Relaxed structures: BaMn2NP

Hydrostatic pressure was applied to BaMn2NP. The atoms and the lattice relaxed at each pressure.

BaMn2NP (Cmcm), at 2.5 GPa, spin-polarized, not the ground state, relaxed in PBEsol (VASP):
{"group": "Cmcm", "cell": {"a": 4.049, "b": 10.563, "c": 6.66}, "sites": [["Ba", "4c", 0, 0.4484, 0.75], ["Mn", "8f", 0, 0.1655, 0.563], ["N", "4a", 0, 0, 0], ["P", "4c", 0, 0.2717, 0.25]]}

BaMn2NP (Cmcm), at 5 GPa, spin-polarized, not the ground state, relaxed in PBEsol (VASP):
{"group": "Cmcm", "cell": {"a": 4.035, "b": 10.502, "c": 6.6}, "sites": [["Ba", "4c", 0, 0.4483, 0.75], ["Mn", "8f", 0, 0.166, 0.5638], ["N", "4a", 0, 0, 0], ["P", "4c", 0, 0.272, 0.25]]}

BaMn2NP (Cmcm), at 7.5 GPa, spin-polarized, not the ground state, relaxed in PBEsol (VASP):
{"group": "Cmcm", "cell": {"a": 4.022, "b": 10.448, "c": 6.55}, "sites": [["Ba", "4c", 0, 0.4482, 0.75], ["Mn", "8f", 0, 0.1664, 0.5643], ["N", "4a", 0, 0, 0], ["P", "4c", 0, 0.2722, 0.25]]}

BaMn2NP (Cmcm), at 10 GPa, spin-polarized, not the ground state, relaxed in PBEsol (VASP):
{"group": "Cmcm", "cell": {"a": 4.01, "b": 10.399, "c": 6.503}, "sites": [["Ba", "4c", 0, 0.448, 0.75], ["Mn", "8f", 0, 0.1667, 0.5648], ["N", "4a", 0, 0, 0], ["P", "4c", 0, 0.2724, 0.25]]}

BaMn2NP (Cmcm), at 10 GPa, spin-polarized, not the ground state, relaxed in r2SCAN (VASP) (doubtful):
{"group": "Cmcm", "cell": {"a": 3.96, "b": 11.04, "c": 6.894}, "sites": [["Ba", "4c", 0, 0.4548, 0.75], ["Mn", "8f", 0, 0.1686, 0.5576], ["N", "4a", 0, 0, 0], ["P", "4c", 0, 0.271, 0.25]]}
